Relaxed point defects in GeCdLi2O4 (P21)

Each is one defect in a periodic cell, named by the atoms that it adds and removes. Nearby atoms may have rearranged, and its site needn't be the most stable one. Unless it was free, the lattice is the bulk crystal's, which may come from another functional.

One interstitial H atom (Cd8Ge8HLi16O32, atomic moments summing to 0.7 μB), relaxed in r2SCAN:
65
Lattice="-5.5645 5.1399 6.474 5.5645 5.1399 -6.474 -5.6699 5.1399 -6.6611" pbc="T T T"
Li -0.977 10.224 -9.899
O -2.155 9.6 -8.453
Ge -3.791 10.291 -8.508
O -3.711 12.068 -8.483
O -3.787 6.918 -8.355
Li -1.96 7.66 -8.393
O 1.866 6.89 -8.344
O -4.517 9.958 -6.867
Cd -1.13 10.197 -6.666
Cd -4.576 12.711 -6.609
Cd 1.048 7.649 -6.503
Cd -4.609 7.699 -6.53
O -1.144 7.309 -6.429
H -5.379 8.734 -5.007
O -1.937 4.326 -4.801
Li -3.748 5.056 -4.847
Li 1.86 5.089 -4.775
O -3.493 6.98 -4.813
Ge -1.863 7.682 -4.791
O -1.956 9.461 -4.808
Li -3.735 10.25 -4.809
O -3.534 12.177 -4.807
O 3.668 4.329 -4.716
O 2.063 7.028 -4.722
O -6.562 7.048 -3.569
O -0.918 7.065 -3.456
O -6.563 12.194 -3.549
Li -4.691 7.637 -3.351
Li -6.573 10.24 -3.409
Li -0.932 5.097 -3.32
Li 0.917 7.698 -3.262
Li -0.942 10.237 -3.32
Li -4.71 12.802 -3.35
O -4.701 4.483 -3.205
O -4.718 9.622 -3.181
O 0.918 4.493 -3.148
O -2.108 4.459 -1.852
Ge -3.756 5.122 -1.88
O -3.691 6.899 -1.863
Li -7.494 7.699 -1.94
O -7.727 9.643 -1.944
O -2.109 9.592 -1.865
Ge -9.387 10.276 -1.933
Ge -3.755 10.253 -1.861
Li -1.894 2.512 -1.84
Li -1.891 7.658 -1.836
O -10.087 9.817 -0.312
O -4.487 4.743 -0.244
O -4.471 9.849 -0.232
Cd -6.664 10.211 -0.168
Cd -1.06 5.061 -0.078
Cd -1.037 10.172 -0.095
O -6.735 7.296 0.042
Cd -4.532 7.609 -0.005
O -1.162 2.121 0.114
O -1.12 7.295 0.147
Ge -7.446 7.689 1.681
Ge -1.847 2.53 1.761
O -1.933 4.313 1.758
Li -3.722 5.105 1.756
O -3.485 7.034 1.779
Ge -1.835 7.693 1.783
O -6.502 7.052 3.008
Li -4.66 7.667 3.239
O -4.657 4.519 3.387

One interstitial H atom (Cd20Ge20HLi40O80, charge +1), relaxed in r2SCAN:
161
Lattice="-0.1054 0 -13.1351 -5.5645 10.2798 6.474 11.1817 5.1399 -6.3805" pbc="T T T"
O 9.171 4.359 -17.746
O 6.404 4.511 -16.152
Li 10.119 5.077 -16.241
Li 3.614 2.535 -14.887
O 8.99 4.487 -14.794
Ge 7.334 5.142 -14.815
O 7.413 6.92 -14.801
Ge 7.336 10.269 -14.826
Li 9.196 7.685 -14.743
O 6.631 4.747 -13.177
O 6.632 9.881 -13.186
Cd 0.977 2.525 -13.085
Cd 4.433 5.058 -13.11
Cd 4.425 10.213 -13.115
Cd 10.031 5.058 -13.004
Cd 6.574 12.764 -12.973
O 4.405 2.186 -12.9
O 4.367 7.297 -12.888
Cd 6.561 7.639 -12.947
O 4.381 12.455 -12.892
O 2.051 1.823 -11.357
Li 1.806 5.128 -11.402
Ge 3.673 2.543 -11.268
O 3.548 4.319 -11.266
O 2.003 7.043 -11.273
Ge 3.658 7.7 -11.253
O 3.594 9.478 -11.264
Li 1.802 10.26 -11.298
O 2.023 12.197 -11.275
Ge 3.669 12.858 -11.258
O 9.198 4.335 -11.159
Li 7.397 5.102 -11.188
O 7.612 7.037 -11.174
Ge 9.259 7.695 -11.153
Li 7.393 10.261 -11.192
Li 0.872 1.644 -9.951
O -0.941 2.055 -9.995
O -1.007 7.118 -10.033
Li -1.173 5.245 -9.899
O 4.593 7.056 -9.923
O 4.624 12.243 -9.925
Li 4.593 5.096 -9.794
Li 0.83 7.711 -9.834
Li 4.605 10.264 -9.787
Li 0.842 12.828 -9.825
O 0.752 4.581 -9.658
Li 10.224 5.103 -9.687
Li 6.442 7.679 -9.712
O 0.839 9.655 -9.682
Li 6.463 12.87 -9.733
H 0.359 3.688 -9.554
O 6.439 4.502 -9.561
O 6.443 9.648 -9.578
O -2.181 4.485 -8.434
O -3.755 6.906 -8.436
Li -1.966 7.695 -8.403
O -2.175 9.619 -8.425
Ge 1.786 10.293 -8.358
O 1.861 1.745 -8.318
Li 3.654 2.516 -8.302
O 3.404 4.455 -8.331
Ge 1.796 5.144 -8.253
O 1.809 6.896 -8.344
Li 3.646 7.679 -8.312
O 3.427 9.613 -8.334
Ge 7.392 10.287 -8.257
O 1.858 12.067 -8.342
Li 3.65 12.825 -8.305
O 9.05 4.477 -8.23
Ge 7.403 5.14 -8.246
O 7.468 6.918 -8.227
Li 9.267 7.683 -8.216
O -4.539 9.865 -6.811
O 1.01 4.687 -6.712
O 1.075 9.9 -6.719
Cd -1.12 10.234 -6.663
O 6.693 4.745 -6.607
Cd -1.19 5.083 -6.622
Cd 4.51 5.056 -6.552
O 6.676 9.899 -6.616
Cd 4.471 10.211 -6.555
Cd 0.98 2.442 -6.465
Cd 10.114 5.079 -6.469
Cd 1.005 7.687 -6.478
Cd 1.039 12.79 -6.483
O -1.215 2.166 -6.42
O -1.177 7.305 -6.429
Cd 6.638 7.653 -6.373
Cd 6.608 12.74 -6.373
O 4.438 2.184 -6.339
O 4.436 7.296 -6.341
O 4.412 12.455 -6.322
Li -3.698 10.156 -4.934
O -1.993 4.334 -4.779
O -3.545 7.071 -4.805
Ge -1.881 7.695 -4.788
O -1.92 9.471 -4.804
O 2.068 1.894 -4.712
Ge 3.714 2.561 -4.7
O 3.631 4.339 -4.718
Li 1.831 5.093 -4.72
O 2.065 7.027 -4.736
Ge 3.716 7.688 -4.703
O 3.641 9.466 -4.712
Li 1.847 10.246 -4.727
O 2.059 12.178 -4.699
Ge 3.707 12.836 -4.676
Li 7.474 5.118 -4.634
O 7.721 7.06 -4.602
Ge 9.356 7.743 -4.596
Li 7.454 10.255 -4.647
O -0.956 1.927 -3.458
O -0.945 7.054 -3.459
O -0.961 12.204 -3.451
O 4.666 7.058 -3.379
O 4.668 12.199 -3.362
Li 0.894 2.53 -3.252
Li -0.96 5.095 -3.308
Li 0.903 7.671 -3.26
Li -0.937 10.238 -3.311
Li 4.655 5.097 -3.225
Li 6.51 7.673 -3.158
O -4.708 9.784 -3.224
Li 4.661 10.235 -3.229
Li 0.89 12.816 -3.244
Li 6.51 12.814 -3.159
O 0.885 4.492 -3.096
O 0.901 9.633 -3.104
O 6.511 9.634 -3.026
O -2.142 4.483 -1.852
O -3.72 6.93 -1.864
O 1.916 1.766 -1.778
O 3.489 4.472 -1.755
Ge 1.845 5.136 -1.784
O 1.913 6.912 -1.776
Li -1.896 7.655 -1.83
O -2.101 9.586 -1.837
O 3.5 9.611 -1.763
Ge -3.74 10.234 -1.816
Ge 1.855 10.275 -1.786
O 1.914 12.053 -1.771
Li 3.717 7.672 -1.75
Li 3.712 12.818 -1.741
O -4.509 9.849 -0.221
O 1.127 4.759 -0.139
Cd -1.073 5.102 -0.103
O 1.146 9.892 -0.142
Cd -1.038 10.225 -0.075
O -1.117 7.33 0.143
Cd 1.086 7.662 0.07
Cd 1.083 12.784 0.081
O -1.106 2.18 0.166
O -1.911 4.379 1.755
O -3.487 7.049 1.767
Ge -1.849 7.734 1.766
O -1.918 9.507 1.757
Li -3.721 10.238 1.753
O -0.895 12.217 3.096
Li -0.902 10.258 3.25
O -4.675 9.634 3.367
Ge -3.722 10.269 4.689

One interstitial H atom (Cd20Ge20HLi40O80, charge -1), relaxed in r2SCAN:
161
Lattice="-0.1054 0 -13.1351 -5.5645 10.2798 6.474 11.1817 5.1399 -6.3805" pbc="T T T"
O 9.197 4.342 -17.794
O 6.461 4.54 -16.256
Li 10.223 5.124 -16.325
Ge 7.438 5.248 -14.985
O 7.521 7.032 -14.991
Li 3.579 2.539 -14.871
O 9.062 4.513 -14.904
Li 9.291 7.723 -14.842
Ge 7.354 10.25 -14.844
O 6.758 5.013 -13.344
O 6.647 9.803 -13.222
Cd 6.612 7.514 -13.063
Cd 4.459 10.168 -13.129
O 4.193 2.082 -12.962
Cd 1.027 2.52 -13.049
Cd 4.541 4.962 -13.008
Cd 9.989 5.055 -13.046
Cd 6.574 12.768 -12.976
O 4.381 7.265 -12.903
O 4.382 12.413 -12.905
H 5.724 3.699 -11.632
O 1.974 1.854 -11.255
Ge 3.626 2.545 -11.289
O 3.391 4.312 -11.261
Li 1.701 5.138 -11.301
O 1.991 7.073 -11.283
Ge 3.663 7.679 -11.279
O 3.6 9.462 -11.279
Li 1.808 10.255 -11.283
O 2.019 12.197 -11.271
Ge 3.675 12.843 -11.276
O 9.186 4.325 -11.177
Li 7.344 5.067 -11.208
O 7.615 7.046 -11.197
Ge 9.265 7.689 -11.182
Li 7.4 10.195 -11.23
O -0.979 1.943 -10.086
O -0.995 7.098 -10.048
Li -1.018 5.139 -9.904
O 4.591 7.047 -9.936
O 4.599 12.207 -9.933
Li 0.849 2.552 -9.841
Li 4.575 5.061 -9.824
Li 0.846 7.716 -9.815
Li 4.592 10.242 -9.789
Li 0.847 12.851 -9.801
O 0.795 4.511 -9.652
Li 10.223 5.097 -9.712
Li 6.447 7.657 -9.739
O 0.841 9.686 -9.653
Li 6.454 12.803 -9.743
O 6.441 9.631 -9.586
O 6.438 4.512 -9.505
O -2.16 4.503 -8.453
O -2.184 9.594 -8.45
O -3.765 6.891 -8.437
Li -1.968 7.662 -8.419
O 1.838 1.78 -8.342
Li 3.651 2.545 -8.341
O 3.423 4.472 -8.325
Ge 1.778 5.134 -8.349
O 1.846 6.914 -8.34
Li 3.637 7.697 -8.325
O 3.413 9.654 -8.317
Ge 1.758 10.313 -8.299
Ge 7.398 10.279 -8.274
Li 3.629 12.847 -8.315
O 9.071 4.481 -8.225
Ge 7.423 5.147 -8.223
O 7.495 6.925 -8.244
Li 9.292 7.683 -8.233
O 1.799 12.097 -8.23
O -4.529 9.856 -6.826
O 1.073 4.747 -6.703
Cd -1.129 5.05 -6.657
O 1.046 9.844 -6.692
Cd -1.147 10.189 -6.651
O 6.71 4.752 -6.588
Cd 4.508 5.06 -6.569
O 6.68 9.908 -6.634
Cd 1.001 2.497 -6.489
Cd 10.148 5.117 -6.482
Cd 1.003 7.621 -6.483
Cd 4.476 10.253 -6.547
O -1.197 2.167 -6.441
O -1.195 7.285 -6.434
Cd 6.613 7.675 -6.427
Cd 6.656 12.816 -6.416
Cd 0.95 12.919 -6.419
O 4.448 2.193 -6.334
O 4.428 7.302 -6.348
O 4.469 12.487 -6.343
O -1.962 4.33 -4.802
O -3.562 7.001 -4.824
Ge -1.913 7.665 -4.796
O -1.982 9.438 -4.802
Li -3.764 10.226 -4.839
O 2.078 1.918 -4.724
Ge 3.728 2.579 -4.696
O 3.664 4.357 -4.702
Li 1.862 5.103 -4.724
Li 7.505 5.123 -4.72
O 2.074 7.037 -4.716
O 7.712 7.06 -4.698
Ge 3.726 7.691 -4.705
O 3.665 9.466 -4.713
Li 1.849 10.202 -4.745
Li 7.476 10.274 -4.665
O 2.143 12.074 -4.735
Ge 3.73 12.823 -4.696
Ge 9.356 7.728 -4.647
O -0.951 1.926 -3.482
O -0.953 7.044 -3.47
O -1.005 12.178 -3.474
O 4.686 7.07 -3.383
O 4.7 12.217 -3.369
Li 0.867 12.827 -3.355
Li 0.892 2.542 -3.266
Li -0.935 5.086 -3.32
Li 0.894 7.663 -3.259
Li 6.528 7.719 -3.254
Li -0.971 10.233 -3.332
Li 4.698 5.109 -3.207
O -4.712 9.622 -3.222
Li 4.665 10.254 -3.231
Li 6.531 12.814 -3.173
O 0.927 4.503 -3.094
O 0.884 9.623 -3.108
O 6.517 9.662 -3.061
O -2.135 4.477 -1.871
O -3.703 6.916 -1.883
Li -1.905 7.683 -1.856
O -2.145 9.614 -1.855
Ge -3.792 10.283 -1.891
O 1.88 1.764 -1.797
Ge 1.879 5.14 -1.765
O 1.917 6.92 -1.781
O 3.491 9.611 -1.772
Ge 1.845 10.284 -1.805
O 1.899 12.062 -1.804
Li 3.714 12.816 -1.761
O 3.534 4.501 -1.708
Li 3.727 7.655 -1.744
O -4.525 9.908 -0.254
O 1.109 4.757 -0.154
O 1.132 9.907 -0.158
Cd -1.071 5.093 -0.115
Cd -1.067 10.241 -0.11
O -1.09 2.209 0.104
O -1.118 7.334 0.121
Cd 1.084 7.668 0.058
Cd 1.091 12.784 0.065
O -1.907 4.366 1.738
O -3.477 7.068 1.737
O -1.904 9.509 1.745
Li -3.717 10.26 1.724
Ge -1.83 7.731 1.757
O -0.898 12.231 3.113
O -4.669 9.637 3.341
Li -0.903 10.267 3.252
Ge -3.721 10.267 4.672
